Relaxed structures from a DFT study of HI adsorbed on Co(0001)

They can include metastable forms and reference structures, such as a clean host or a free molecule. Learned potentials proposed many of the starting structures, and made any amorphous part.

A slab (Co64HI, net moment 103.7 μB), relaxed in rev-vdW-DF2 with the first 32 atoms held:
66
Lattice="9.913 0 0 -4.9565 8.5849 0 0 0 22.5" pbc="T T F"
Co 0 1.431 6
Co 2.478 1.431 6
Co 4.957 1.431 6
Co 7.435 1.431 6
Co -1.239 3.577 6
Co 1.239 3.577 6
Co 3.717 3.577 6
Co 6.196 3.577 6
Co -2.478 5.723 6
Co 0 5.723 6
Co 2.478 5.723 6
Co 4.957 5.723 6
Co -3.717 7.87 6
Co -1.239 7.87 6
Co 1.239 7.87 6
Co 3.717 7.87 6
Co 1.239 0.715 8.001
Co 3.717 0.715 8.001
Co 6.196 0.715 8.001
Co 8.674 0.715 8.001
Co 0 2.862 8.001
Co 2.478 2.862 8.001
Co 4.957 2.862 8.001
Co 7.435 2.862 8.001
Co -1.239 5.008 8.001
Co 1.239 5.008 8.001
Co 3.717 5.008 8.001
Co 6.196 5.008 8.001
Co -2.478 7.154 8.001
Co 0 7.154 8.001
Co 2.478 7.154 8.001
Co 4.957 7.154 8.001
Co 0.01 1.425 10.039
Co 2.488 1.425 10.042
Co 4.965 1.423 10.04
Co 7.444 1.427 10.037
Co -1.23 3.572 10.039
Co 1.25 3.571 10.038
Co 3.726 3.571 10.04
Co 6.206 3.571 10.039
Co -2.469 5.718 10.039
Co 0.008 5.718 10.036
Co 2.488 5.729 10.049
Co 4.969 5.717 10.035
Co -3.708 7.865 10.04
Co -1.227 7.866 10.042
Co 3.717 7.858 10.047
Co 1.259 7.858 10.051
Co 1.247 0.714 11.984
Co 3.723 0.714 11.986
Co 6.195 0.727 11.971
Co 8.688 0.726 11.968
Co 0.007 2.859 11.984
Co 2.483 2.856 11.986
Co 4.963 2.859 11.984
Co 7.442 2.861 11.982
Co -1.234 5.002 11.981
Co 1.236 4.986 11.967
Co 3.731 4.987 11.972
Co 6.205 5.002 11.98
Co -2.471 7.149 11.983
Co -0.008 7.15 11.975
Co 4.98 7.151 11.973
Co 2.485 7.16 12.052
I 2.493 6.841 14.631
H 2.886 8.308 15.315

A slab (Co64HI, net moment 103.7 μB), relaxed in rev-vdW-DF2 with the first 32 atoms held:
66
Lattice="9.913 0 0 -4.9565 8.5849 0 0 0 22.5" pbc="T T F"
Co 0 1.431 6
Co 2.478 1.431 6
Co 4.957 1.431 6
Co 7.435 1.431 6
Co -1.239 3.577 6
Co 1.239 3.577 6
Co 3.717 3.577 6
Co 6.196 3.577 6
Co -2.478 5.723 6
Co 0 5.723 6
Co 2.478 5.723 6
Co 4.957 5.723 6
Co -3.717 7.87 6
Co -1.239 7.87 6
Co 1.239 7.87 6
Co 3.717 7.87 6
Co 1.239 0.715 8.001
Co 3.717 0.715 8.001
Co 6.196 0.715 8.001
Co 8.674 0.715 8.001
Co 0 2.862 8.001
Co 2.478 2.862 8.001
Co 4.957 2.862 8.001
Co 7.435 2.862 8.001
Co -1.239 5.008 8.001
Co 1.239 5.008 8.001
Co 3.717 5.008 8.001
Co 6.196 5.008 8.001
Co -2.478 7.154 8.001
Co 0 7.154 8.001
Co 2.478 7.154 8.001
Co 4.957 7.154 8.001
Co 0.003 1.419 10.047
Co 2.488 1.428 10.036
Co 4.972 1.42 10.049
Co -1.229 3.573 10.036
Co 1.247 3.57 10.039
Co 3.727 3.569 10.041
Co 6.202 3.572 10.037
Co -2.469 5.718 10.038
Co 0.01 5.718 10.036
Co 2.487 5.715 10.033
Co 4.964 5.717 10.037
Co -3.707 7.863 10.037
Co -1.232 7.863 10.037
Co 1.246 7.872 10.045
Co 3.73 7.871 10.045
Co 7.444 1.416 10.056
Co 1.254 0.709 11.976
Co 3.715 0.71 11.976
Co 6.186 0.719 12.033
Co 8.695 0.717 12.034
Co 0.014 2.868 11.974
Co 2.485 2.857 11.983
Co 4.954 2.869 11.977
Co 7.44 2.889 11.962
Co -1.231 5.01 11.979
Co 1.245 5.003 11.982
Co 3.723 5.003 11.983
Co 6.201 5.01 11.98
Co 0.002 7.143 11.975
Co 2.485 7.115 11.958
Co 4.968 7.141 11.975
Co -2.472 7.15 11.98
I 7.442 0.654 14.365
H 7.452 2.223 14.999

A slab (Co64HI, net moment 103.8 μB), relaxed in rev-vdW-DF2 with the first 32 atoms held:
66
Lattice="9.913 0 0 -4.9565 8.5849 0 0 0 22.5" pbc="T T F"
Co 0 1.431 6
Co 2.478 1.431 6
Co 4.957 1.431 6
Co 7.435 1.431 6
Co -1.239 3.577 6
Co 1.239 3.577 6
Co 3.717 3.577 6
Co 6.196 3.577 6
Co -2.478 5.723 6
Co 0 5.723 6
Co 2.478 5.723 6
Co 4.957 5.723 6
Co -3.717 7.87 6
Co -1.239 7.87 6
Co 1.239 7.87 6
Co 3.717 7.87 6
Co 1.239 0.715 8.001
Co 3.717 0.715 8.001
Co 6.196 0.715 8.001
Co 8.674 0.715 8.001
Co 0 2.862 8.001
Co 2.478 2.862 8.001
Co 4.957 2.862 8.001
Co 7.435 2.862 8.001
Co -1.239 5.008 8.001
Co 1.239 5.008 8.001
Co 3.717 5.008 8.001
Co 6.196 5.008 8.001
Co -2.478 7.154 8.001
Co 0 7.154 8.001
Co 2.478 7.154 8.001
Co 4.957 7.154 8.001
Co 0.009 1.425 10.042
Co 2.486 1.424 10.04
Co 4.966 1.427 10.036
Co 7.444 1.424 10.041
Co -1.229 3.572 10.041
Co 1.247 3.571 10.038
Co 3.726 3.572 10.039
Co 6.204 3.572 10.039
Co -2.471 5.717 10.036
Co 0.009 5.73 10.048
Co 2.49 5.717 10.036
Co 4.965 5.718 10.039
Co -3.707 7.866 10.041
Co 1.238 7.858 10.049
Co 3.727 7.866 10.038
Co -1.221 7.859 10.051
Co 1.244 0.713 11.989
Co 3.712 0.729 11.97
Co 6.208 0.724 11.974
Co 8.683 0.712 11.983
Co 0.007 2.856 11.983
Co 2.485 2.858 11.985
Co 4.962 2.861 11.98
Co 7.44 2.859 11.982
Co -1.24 4.992 11.973
Co 1.255 4.99 11.968
Co 3.726 5.002 11.984
Co 6.199 5.004 11.98
Co 2.502 7.149 11.969
Co -2.492 7.153 11.972
Co 4.963 7.15 11.984
Co 0.014 7.146 12.053
I -0.251 7.308 14.637
H 1.011 6.464 15.322
